Relaxed structures from a DFT study of Ru on Ti's site in TiN (Fm-3m)

They can include metastable forms and reference structures, such as a clean host or a free molecule. Learned potentials proposed many of the starting structures, and made any amorphous part.

A periodic cell (N64RuTi63), relaxed in PBEsol:
128
Lattice="0 8.4076 8.4076 8.4076 0 8.4076 8.4076 8.4076 0" pbc="T T T"
Ti 2.101 0.002 2.104
N 2.096 2.1 2.098
N 4.202 4.205 2.104
N 6.307 6.31 2.098
Ti 8.405 6.305 2.102
N 8.405 8.409 2.132
N 4.202 2.106 4.203
N 2.102 4.205 4.203
Ti 4.201 4.206 4.205
N 6.301 4.205 4.203
Ti 8.407 4.206 4.205
N 4.202 6.305 4.203
Ti 6.31 6.314 4.198
N 8.405 6.311 4.196
Ti 10.501 6.314 4.198
N 6.307 8.409 4.196
N 10.504 8.409 4.196
Ti 12.609 8.408 4.206
Ti 6.31 10.504 4.198
N 8.405 10.507 4.196
Ti 10.501 10.504 4.198
Ti 8.406 8.408 4.268
Ti 6.301 0.002 6.3
N 6.306 2.101 6.308
Ti 8.405 2.106 6.302
N 4.202 4.205 6.303
Ti 6.312 4.202 6.312
N 8.405 4.198 6.309
Ti 10.499 4.202 6.312
N 2.097 6.31 6.308
Ti 4.2 6.315 6.314
N 6.303 6.307 6.305
Ti 8.405 6.29 6.289
N 10.508 6.307 6.305
Ti 12.613 6.315 6.314
N 4.195 8.409 6.309
Ti 6.287 8.41 6.288
N 8.406 8.409 6.317
Ti 10.525 8.41 6.287
N 12.616 8.409 6.309
Ti 4.199 10.503 6.313
N 6.303 10.511 6.305
Ti 8.405 10.529 6.29
N 10.508 10.511 6.305
Ti 12.613 10.503 6.313
Ti 6.312 12.615 6.312
N 8.405 12.62 6.309
Ti 10.499 12.615 6.312
N 8.405 2.132 8.406
Ti 10.51 2.106 8.409
Ti 4.201 4.206 8.405
N 6.307 4.198 8.407
N 10.504 4.198 8.407
Ti 12.609 4.206 8.405
Ti 8.406 4.268 8.405
N 4.194 6.311 8.407
Ti 6.285 6.29 8.409
N 8.406 6.319 8.408
Ti 10.526 6.289 8.409
N 12.616 6.311 8.407
Ti 14.707 6.304 8.409
N 2.126 8.409 8.406
Ti 4.263 8.408 8.405
N 6.315 8.409 8.408
Ti 8.406 8.408 8.404
N 10.496 8.409 8.408
Ti 12.547 8.408 8.405
N 14.684 8.409 8.406
Ru 16.813 8.411 8.412
N 4.194 10.507 8.407
Ti 6.286 10.529 8.409
N 8.406 10.499 8.408
Ti 10.525 10.53 8.409
N 12.616 10.507 8.407
Ti 14.708 10.514 8.409
N 6.307 12.62 8.407
Ti 8.406 12.552 8.405
N 10.504 12.62 8.407
N 8.405 14.69 8.406
Ti 10.511 14.711 8.409
Ti 8.404 2.104 10.509
Ti 6.312 4.201 10.502
N 8.405 4.198 10.505
Ti 10.499 4.201 10.502
Ti 4.199 6.315 10.5
N 6.303 6.307 10.509
Ti 8.405 6.291 10.527
N 10.508 6.307 10.509
Ti 12.613 6.315 10.5
N 4.194 8.409 10.505
Ti 6.288 8.41 10.528
N 8.406 8.409 10.497
Ti 10.523 8.41 10.529
N 12.616 8.409 10.505
Ti 14.71 8.41 10.511
Ti 4.199 10.503 10.501
N 6.303 10.511 10.509
Ti 8.404 10.527 10.527
N 10.508 10.511 10.509
Ti 12.614 10.503 10.501
N 14.714 10.508 10.506
Ti 6.312 12.616 10.502
N 8.405 12.62 10.505
Ti 10.499 12.615 10.502
N 12.609 12.613 10.511
N 10.504 14.718 10.506
Ti 8.407 4.207 12.614
Ti 6.31 6.314 12.612
N 8.405 6.311 12.618
Ti 10.501 6.314 12.612
N 6.308 8.409 12.618
Ti 8.406 8.408 12.551
N 10.504 8.409 12.618
Ti 12.608 8.408 12.613
Ti 6.31 10.504 12.613
N 8.405 10.507 12.618
Ti 10.501 10.504 12.612
N 12.609 10.513 12.611
N 10.51 12.613 12.611
Ti 12.608 12.614 12.613
N 14.709 12.613 12.611
N 12.609 14.712 12.611
Ti 8.404 6.303 14.709
N 8.405 8.409 14.69
Ti 10.51 8.41 14.708
N 10.504 10.508 14.716
N 12.609 12.613 14.71
N 14.714 14.718 14.716
